Relaxed structures from a DFT study of Al on Zr's site in ZrO2 (P21/c)

They can include metastable forms and reference structures, such as a clean host or a free molecule. Learned potentials proposed many of the starting structures, and made any amorphous part.

A periodic cell (AlO96Zr47, net moment 1 μB), relaxed in HSE06:
144
Lattice="-4.2917 -10.4497 -5.2508 4.2917 -10.4497 5.2508 -11.1685 5.2249 5.2802" pbc="T T T"
Zr -3.399 -10.28 -3.767
O -4.944 -9.116 -2.783
O -4.49 -6.564 -2.487
O -4.523 -11.793 -2.419
O -2.578 -4.23 -1.859
O -2.603 -14.78 -1.829
O -7.766 -9.55 -1.84
O -2.619 -9.555 -1.843
Zr -6.066 -10.668 -1.501
Zr -6.068 -5.47 -1.511
Zr -3.806 -13.298 -1.069
Zr -8.969 -8.066 -1.082
Zr -3.799 -8.072 -1.111
O -2.101 -17.395 -0.782
O -7.264 -12.154 -0.773
O -2.105 -12.165 -0.771
O -7.26 -6.945 -0.768
O -2.116 -6.909 -0.78
O -12.418 -6.921 -0.75
O -0.218 -19.831 -0.255
O -5.375 -14.414 -0.105
O -0.215 -14.426 -0.117
O -10.522 -9.179 -0.107
O -5.369 -9.179 -0.128
O -0.235 -9.171 -0.133
O -10.536 -3.96 -0.103
O -0.25 -3.964 -0.12
O -5.371 -3.95 -0.132
O -10.076 -6.501 0.146
O -4.932 -6.485 0.148
O -4.938 -11.724 0.17
O -3.02 -3.485 0.729
O -3.036 -13.976 0.808
O -8.188 -8.752 0.801
O -3.041 -8.738 0.79
O -13.388 -3.526 0.807
O -8.195 -3.518 0.805
Zr -1.349 -18.088 1.098
Zr -6.501 -12.846 1.126
Zr -1.337 -12.835 1.105
Zr -11.647 -7.626 1.126
Zr -6.488 -7.61 1.125
Zr -1.334 -7.613 1.105
Zr -11.672 -2.39 1.117
Zr -6.502 -2.38 1.123
Zr -1.271 -2.4 1.175
Zr -4.247 -15.464 1.541
Zr 0.907 -15.454 1.52
Zr -9.395 -10.234 1.548
Zr -4.247 -10.225 1.539
Zr 0.911 -10.22 1.521
Zr -9.404 -5.006 1.546
Zr -4.219 -4.98 1.528
Zr 0.93 -5.007 1.523
Zr -4.245 0.218 1.533
O -2.535 -11.35 1.848
O -2.532 -6.119 1.846
O -7.7 -0.895 1.85
O -2.525 -0.907 1.804
O -2.534 -16.604 1.852
O -7.694 -11.362 1.867
O -12.822 -6.13 1.878
O -7.693 -6.132 1.861
O -5.806 -14.337 2.517
O -0.657 -14.338 2.516
O -10.956 -9.117 2.53
O -5.807 -9.105 2.515
O -0.64 -9.117 2.507
O -10.965 -3.877 2.521
O -5.796 -3.877 2.502
O -0.633 -3.887 2.525
O -5.808 1.347 2.512
O -5.363 -17.016 2.768
O -10.512 -11.812 2.772
O -5.362 -11.795 2.785
O -0.203 -11.801 2.757
O -10.5 -6.569 2.782
O -5.359 -6.558 2.787
O -0.208 -6.58 2.759
O -10.53 -1.323 2.779
O -5.365 -1.335 2.758
O -8.621 -14.752 3.408
O -3.476 -14.785 3.429
O -8.627 -9.548 3.44
O -3.473 -9.542 3.423
O 1.735 -9.536 3.395
O -8.627 -4.316 3.424
O -3.451 -4.295 3.397
O -8.639 0.925 3.427
Zr -6.926 -15.903 3.748
Zr -1.775 -10.668 3.735
Zr -1.764 -5.462 3.743
Zr -6.947 -0.2 3.739
Zr -12.066 -10.687 3.755
Zr -6.933 -10.688 3.766
Zr -12.081 -5.446 3.751
Zr -6.929 -5.448 3.751
Zr -12.071 -0.213 3.764
Zr 0.422 -13.303 4.139
Zr 0.508 -8.09 4.143
Zr -9.868 -13.342 4.175
Zr -4.678 -13.289 4.172
Zr -9.82 -8.06 4.179
Zr -4.69 -8.067 4.177
Zr -9.836 -2.831 4.166
Zr -4.678 -2.833 4.161
Zr -9.874 2.459 4.2
O 2.306 -11.949 4.414
O -8.142 -12.168 4.499
O -2.961 -12.164 4.478
O -8.125 -6.923 4.505
O -2.981 -6.923 4.484
O -8.131 -1.7 4.476
O -1.084 -9.191 5.132
O -6.238 -3.96 5.133
O -6.243 -9.188 5.154
O -10.949 -11.762 5.411
O -5.8 -11.731 5.409
O -0.611 -11.73 5.374
O -10.942 -6.496 5.41
O -5.799 -6.51 5.449
O -0.637 -6.501 5.391
O -10.942 -1.27 5.406
O -5.793 -1.269 5.391
O -10.807 3.746 5.627
O -3.898 -8.748 6.043
O 1.239 -8.743 6.039
O -9.07 -3.507 6.041
O -3.913 -3.528 6.043
O -9.069 -8.722 6.074
O -9.02 1.655 6.053
Zr -7.383 -7.572 6.43
Zr -2.201 -7.616 6.364
Zr -7.359 -2.384 6.358
Zr -5.117 -10.206 6.807
Zr -5.122 -5.011 6.813
O -8.568 -11.342 7.126
O -3.424 -6.152 7.125
O -8.539 -6.061 7.138
O -8.556 -0.92 7.127
O -6.736 -3.891 7.747
O -6.669 -9.055 7.786
O -6.331 -6.448 8.157
Al -7.801 -5.193 8.706

A periodic cell (AlO96Zr47, charge +1, net moment 2 μB), relaxed in HSE06:
144
Lattice="-4.2917 -10.4497 -5.2508 4.2917 -10.4497 5.2508 -11.1685 5.2249 5.2802" pbc="T T T"
Zr -3.389 -10.231 -3.733
O -4.943 -9.108 -2.746
O -4.491 -11.792 -2.508
O -4.5 -6.566 -2.497
O -2.592 -14.753 -1.859
O -2.608 -9.557 -1.852
O -7.763 -9.553 -1.836
O -2.621 -4.332 -1.837
Zr -6.057 -10.671 -1.524
Zr -6.058 -5.451 -1.515
Zr -3.814 -13.289 -1.1
Zr -8.953 -8.052 -1.13
Zr -3.819 -8.068 -1.094
O -2.122 -17.379 -0.772
O -7.261 -12.158 -0.791
O -2.1 -12.161 -0.798
O -7.242 -6.942 -0.779
O -2.109 -6.949 -0.782
O -12.206 -6.73 -0.784
O -10.478 -4.274 -0.235
O -0.221 -19.643 -0.126
O -5.377 -14.408 -0.123
O -0.221 -14.413 -0.117
O -10.562 -9.151 -0.117
O -5.386 -9.181 -0.114
O -0.22 -9.183 -0.134
O -5.384 -3.955 -0.113
O -0.212 -3.955 -0.14
O -4.926 -11.72 0.124
O -4.922 -6.498 0.138
O -9.871 -6.669 0.358
O -3.05 -13.977 0.785
O -3.047 -8.75 0.788
O -8.233 -8.707 0.805
O -13.356 -3.519 0.808
O -8.235 -3.481 0.813
O -3.04 -3.519 0.79
Zr -1.339 -18.067 1.104
Zr -6.497 -12.834 1.094
Zr -1.345 -12.841 1.108
Zr -6.488 -7.61 1.117
Zr -1.35 -7.617 1.12
Zr -11.686 -2.381 1.137
Zr -6.499 -2.377 1.109
Zr -1.345 -2.387 1.108
Zr -11.645 -7.675 1.217
Zr 0.893 -15.454 1.525
Zr -9.389 -10.235 1.545
Zr -4.249 -10.234 1.535
Zr 0.906 -10.224 1.527
Zr -4.248 -5 1.535
Zr 0.915 -5.004 1.537
Zr -4.246 0.223 1.521
Zr -4.252 -15.455 1.553
Zr -9.376 -4.96 1.57
O -2.542 -11.357 1.843
O -7.687 -11.335 1.841
O -12.829 -6.139 1.809
O -2.534 -0.902 1.834
O -2.563 -16.6 1.863
O -7.683 -6.111 1.868
O -2.542 -6.132 1.855
O -7.703 -0.884 1.867
O -5.872 -14.343 2.491
O -0.658 -14.335 2.503
O -10.96 -9.124 2.543
O -5.816 -9.11 2.514
O -0.656 -9.105 2.503
O -10.958 -3.864 2.503
O -5.814 -3.873 2.511
O -0.648 -3.882 2.497
O -5.788 1.375 2.504
O -10.509 -11.804 2.773
O -5.364 -11.815 2.762
O -0.208 -11.794 2.761
O -10.524 -6.581 2.808
O -5.359 -6.566 2.767
O -0.208 -6.556 2.784
O -10.513 -1.318 2.794
O -5.372 -1.324 2.761
O -5.473 -16.921 2.941
Al -6.932 -15.649 3.429
O -8.565 -14.769 3.42
O -3.466 -14.754 3.406
O -8.629 -9.561 3.44
O -3.482 -9.549 3.423
O 1.676 -9.546 3.417
O -8.624 -4.299 3.448
O -3.48 -4.32 3.42
O -8.592 1.009 3.411
Zr -6.916 -10.684 3.741
Zr -1.783 -10.685 3.741
Zr -1.783 -5.448 3.749
Zr -6.922 -0.207 3.748
Zr -12.073 -10.696 3.77
Zr -12.075 -5.443 3.763
Zr -6.914 -5.442 3.753
Zr -12.095 -0.236 3.767
Zr -9.897 2.373 4.15
Zr -9.798 -13.321 4.16
Zr -4.705 -13.34 4.162
Zr 0.475 -13.287 4.155
Zr -9.817 -8.069 4.201
Zr -4.671 -8.062 4.166
Zr 0.462 -8.07 4.168
Zr -9.829 -2.817 4.187
Zr -4.679 -2.827 4.155
O -8.11 -12.179 4.482
O -2.986 -12.17 4.479
O 2.198 -12.169 4.462
O -8.118 -6.936 4.493
O -2.974 -6.93 4.494
O -8.138 -1.666 4.5
O -1.089 -9.194 5.134
O -6.248 -3.941 5.141
O -6.232 -9.21 5.152
O -5.804 -11.782 5.407
O -10.943 -11.728 5.408
O -0.64 -11.731 5.387
O -10.945 -6.496 5.42
O -5.788 -6.494 5.398
O -10.956 -1.267 5.427
O -5.791 -1.252 5.389
O -10.911 3.94 5.39
O -0.653 -6.511 5.454
O 1.252 -8.749 6.04
O -3.919 -3.496 6.039
O -9.048 1.741 6.016
O -9.053 -8.745 6.075
O -3.919 -8.726 6.059
O -9.061 -3.501 6.07
Zr -7.354 -7.607 6.374
Zr -2.237 -7.585 6.413
Zr -7.348 -2.386 6.376
Zr -5.112 -10.232 6.793
Zr -5.1 -4.993 6.794
O -8.556 -11.366 7.122
O -8.543 -6.118 7.114
O -3.378 -6.065 7.129
O -8.551 -0.896 7.123
O -6.676 -9.105 7.79
O -6.65 -3.892 7.78
O -6.207 -6.575 8.029
Zr -7.792 -5.442 9.004

A periodic cell (AlO96Zr47, net moment 1 μB), relaxed in HSE06:
144
Lattice="-4.2917 -10.4497 -5.2508 4.2917 -10.4497 5.2508 -11.1685 5.2249 5.2802" pbc="T T T"
Zr -3.382 -10.232 -3.729
O -4.945 -9.103 -2.75
O -4.502 -11.784 -2.504
O -4.5 -6.565 -2.495
O -2.588 -14.745 -1.865
O -2.611 -9.55 -1.852
O -7.775 -9.524 -1.836
O -2.613 -4.334 -1.834
Zr -6.084 -10.649 -1.523
Zr -6.063 -5.453 -1.514
Zr -3.815 -13.282 -1.101
Zr -3.814 -8.066 -1.093
Zr -9.011 -7.991 -1.062
O -2.118 -17.373 -0.779
O -2.109 -12.154 -0.785
O -7.268 -12.15 -0.786
O -7.263 -6.92 -0.761
O -2.105 -6.945 -0.78
O -12.291 -6.724 -0.819
O -10.523 -4.156 -0.237
O -0.221 -19.641 -0.13
O -5.375 -14.409 -0.129
O -0.22 -14.414 -0.116
O -10.556 -9.188 -0.102
O -5.367 -9.179 -0.118
O -0.214 -9.179 -0.139
O -5.381 -3.96 -0.115
O -0.217 -3.95 -0.143
O -4.93 -11.718 0.128
O -4.921 -6.501 0.134
O -9.944 -6.704 0.365
O -3.049 -13.978 0.781
O -8.156 -8.794 0.791
O -3.033 -8.752 0.79
O -13.358 -3.517 0.806
O -8.233 -3.525 0.796
O -3.04 -3.517 0.793
Zr -1.338 -18.065 1.102
Zr -6.496 -12.833 1.095
Zr -1.346 -12.845 1.115
Zr -6.492 -7.625 1.115
Zr -1.333 -7.61 1.114
Zr -11.655 -2.413 1.116
Zr -6.517 -2.39 1.106
Zr -1.347 -2.38 1.111
Zr -11.576 -7.624 1.193
Zr 0.908 -15.463 1.529
Zr -9.375 -10.231 1.541
Zr -4.24 -10.234 1.537
Zr 0.908 -10.224 1.528
Zr -9.413 -5.055 1.501
Zr -4.249 -5.005 1.535
Zr 0.935 -4.98 1.516
Zr -4.254 0.244 1.544
Zr -4.259 -15.46 1.551
O -12.83 -6.131 1.822
O -2.538 -6.131 1.85
O -2.544 -0.895 1.838
O -2.561 -16.601 1.863
O -7.693 -11.369 1.865
O -2.539 -11.361 1.855
O -7.667 -6.129 1.867
O -7.704 -0.892 1.864
O -5.873 -14.341 2.485
O -0.651 -14.336 2.506
O -10.938 -9.111 2.542
O -5.801 -9.117 2.518
O -0.652 -9.105 2.504
O -10.958 -3.891 2.486
O -5.81 -3.876 2.509
O -0.641 -3.877 2.49
O -5.805 1.395 2.524
O -10.513 -11.804 2.777
O -5.357 -11.812 2.76
O -0.207 -11.794 2.774
O -10.536 -6.567 2.849
O -5.345 -6.569 2.771
O -0.204 -6.558 2.776
O -10.503 -1.339 2.782
O -5.375 -1.323 2.767
O -5.468 -16.898 2.895
Al -6.938 -15.642 3.443
O -8.57 -14.76 3.413
O -3.466 -14.752 3.397
O -8.616 -9.554 3.44
O -3.472 -9.547 3.428
O 1.682 -9.541 3.411
O -8.632 -4.33 3.426
O -3.472 -4.316 3.413
O -8.591 0.995 3.41
Zr -6.911 -10.687 3.743
Zr -6.926 -5.446 3.739
Zr -1.775 -5.448 3.739
Zr -12.069 -10.687 3.761
Zr -1.778 -10.688 3.755
Zr -12.079 -5.442 3.768
Zr -12.082 -0.245 3.757
Zr -6.916 -0.212 3.752
Zr -9.798 -13.315 4.161
Zr -4.713 -13.341 4.163
Zr 0.477 -13.289 4.16
Zr -9.819 -8.072 4.2
Zr -4.665 -8.059 4.167
Zr 0.465 -8.066 4.165
Zr -9.812 -2.847 4.158
Zr -4.681 -2.83 4.154
Zr -9.883 2.372 4.157
O -8.114 -12.169 4.486
O -2.987 -12.168 4.487
O 2.195 -12.164 4.467
O -8.118 -6.94 4.498
O -2.97 -6.922 4.494
O -8.129 -1.684 4.489
O -1.088 -9.188 5.143
O -6.249 -3.946 5.136
O -6.229 -9.2 5.152
O -5.794 -11.762 5.4
O -10.943 -11.726 5.409
O -0.645 -11.73 5.398
O -10.952 -6.499 5.438
O -5.787 -6.495 5.399
O -0.644 -6.509 5.437
O -10.946 -1.26 5.417
O -5.787 -1.27 5.394
O -10.916 3.945 5.392
O 1.257 -8.748 6.032
O -3.916 -3.506 6.029
O -9.034 1.741 5.998
O -9.05 -8.75 6.077
O -3.914 -8.721 6.063
O -9.055 -3.512 6.059
Zr -7.35 -7.61 6.374
Zr -2.228 -7.572 6.418
Zr -7.348 -2.388 6.374
Zr -5.107 -10.229 6.789
Zr -5.102 -4.994 6.789
O -8.548 -11.378 7.12
O -8.548 -6.125 7.117
O -3.384 -6.06 7.127
O -8.545 -0.894 7.115
O -6.67 -9.113 7.785
O -6.654 -3.892 7.776
O -6.216 -6.576 8.026
Zr -7.788 -5.443 9.004

A periodic cell (AlO96Zr47, charge -1), relaxed in HSE06:
144
Lattice="-4.2917 -10.4497 -5.2508 4.2917 -10.4497 5.2508 -11.1685 5.2249 5.2802" pbc="T T T"
Zr -3.397 -10.275 -3.763
O -4.943 -9.101 -2.773
O -4.486 -6.557 -2.487
O -4.518 -11.767 -2.438
O -2.591 -4.299 -1.853
O -2.604 -14.769 -1.838
O -2.614 -9.551 -1.842
O -7.765 -9.529 -1.829
Zr -6.07 -10.67 -1.5
Zr -6.033 -5.422 -1.508
Zr -3.814 -13.285 -1.095
Zr -3.8 -8.069 -1.113
Zr -8.957 -8.049 -1.084
O -2.106 -17.388 -0.783
O -2.104 -12.163 -0.783
O -7.274 -12.149 -0.756
O -12.404 -6.933 -0.763
O -7.249 -6.917 -0.77
O -2.104 -6.927 -0.79
O -0.241 -19.846 -0.236
O -5.377 -14.401 -0.117
O -0.214 -14.428 -0.129
O -10.512 -9.178 -0.113
O -5.369 -9.169 -0.124
O -0.232 -9.174 -0.138
O -10.531 -3.96 -0.111
O -0.22 -3.983 -0.131
O -5.337 -3.922 -0.13
O -10.071 -6.495 0.143
O -4.921 -6.474 0.144
O -4.939 -11.719 0.162
O -3.038 -13.969 0.792
O -8.186 -8.738 0.805
O -3.042 -8.736 0.79
O -13.393 -3.526 0.8
O -8.187 -3.52 0.796
O -3.006 -3.482 0.756
Zr -1.352 -18.082 1.104
Zr -6.505 -12.846 1.124
Zr -1.333 -12.838 1.109
Zr -11.645 -7.623 1.118
Zr -6.483 -7.601 1.117
Zr -1.334 -7.608 1.101
Zr -11.677 -2.393 1.103
Zr -6.48 -2.384 1.105
Zr -1.298 -2.332 1.09
Zr -4.236 -15.455 1.533
Zr 0.903 -15.457 1.522
Zr -9.396 -10.229 1.544
Zr -4.247 -10.221 1.538
Zr 0.912 -10.213 1.519
Zr -9.401 -5 1.542
Zr -4.223 -4.964 1.514
Zr 0.917 -4.99 1.515
Zr -4.243 0.227 1.536
O -2.523 -16.585 1.849
O -2.537 -11.353 1.848
O -2.53 -6.11 1.833
O -7.691 -0.896 1.842
O -7.693 -11.352 1.862
O -12.808 -6.121 1.87
O -7.692 -6.128 1.862
O -2.545 -0.894 1.868
O -5.8 -14.336 2.511
O -0.635 -14.319 2.496
O -10.954 -9.111 2.522
O -5.806 -9.101 2.512
O -0.648 -9.104 2.498
O -10.963 -3.875 2.513
O -5.8 -3.876 2.502
O -0.634 -3.867 2.503
O -5.805 1.354 2.506
O -5.357 -17.008 2.762
O -10.514 -11.8 2.776
O -5.364 -11.793 2.779
O -0.198 -11.773 2.755
O -10.492 -6.567 2.782
O -5.359 -6.557 2.782
O -0.207 -6.571 2.754
O -10.52 -1.327 2.77
O -5.363 -1.336 2.762
O -8.623 -14.762 3.418
O -3.462 -14.766 3.419
O -8.628 -9.546 3.44
O -3.472 -9.539 3.419
O 1.718 -9.54 3.394
O -8.626 -4.316 3.423
O -3.459 -4.295 3.401
O -8.634 0.922 3.418
Zr -6.927 -15.905 3.74
Zr -12.073 -10.685 3.749
Zr -1.766 -10.669 3.736
Zr -12.077 -5.448 3.749
Zr -6.928 -5.45 3.75
Zr -1.761 -5.445 3.728
Zr -6.944 -0.203 3.735
Zr -6.939 -10.692 3.764
Zr -12.065 -0.219 3.756
Zr 0.589 -13.209 4.148
Zr 0.508 -8.089 4.135
Zr -9.899 -13.362 4.165
Zr -4.674 -13.286 4.167
Zr -9.822 -8.058 4.178
Zr -4.687 -8.064 4.172
Zr -9.832 -2.827 4.163
Zr -4.68 -2.834 4.168
Zr -9.877 2.453 4.191
O 2.312 -12.044 4.44
O -8.145 -12.178 4.481
O -2.968 -12.152 4.476
O -8.125 -6.923 4.504
O -2.977 -6.917 4.473
O -8.127 -1.701 4.472
O -6.239 -9.19 5.148
O -1.085 -9.175 5.123
O -6.243 -3.961 5.132
O -10.955 -11.771 5.41
O -5.802 -11.732 5.401
O -0.622 -11.705 5.381
O -10.944 -6.499 5.407
O -5.802 -6.508 5.445
O -0.637 -6.486 5.386
O -10.939 -1.278 5.403
O -5.795 -1.268 5.397
O -10.763 3.763 5.61
O -3.896 -8.743 6.038
O 1.236 -8.734 6.04
O -9.07 -3.501 6.038
O -9.007 1.656 6.048
O -9.072 -8.721 6.078
O -3.919 -3.527 6.053
Zr -7.385 -7.573 6.433
Zr -2.2 -7.604 6.356
Zr -7.359 -2.389 6.373
Zr -5.11 -10.211 6.8
Zr -5.151 -5.007 6.829
O -8.558 -11.348 7.109
O -8.559 -6.075 7.134
O -3.426 -6.148 7.122
O -8.561 -0.918 7.126
O -6.717 -3.877 7.75
O -6.667 -9.066 7.776
O -6.337 -6.465 8.143
Al -7.921 -5.372 8.82
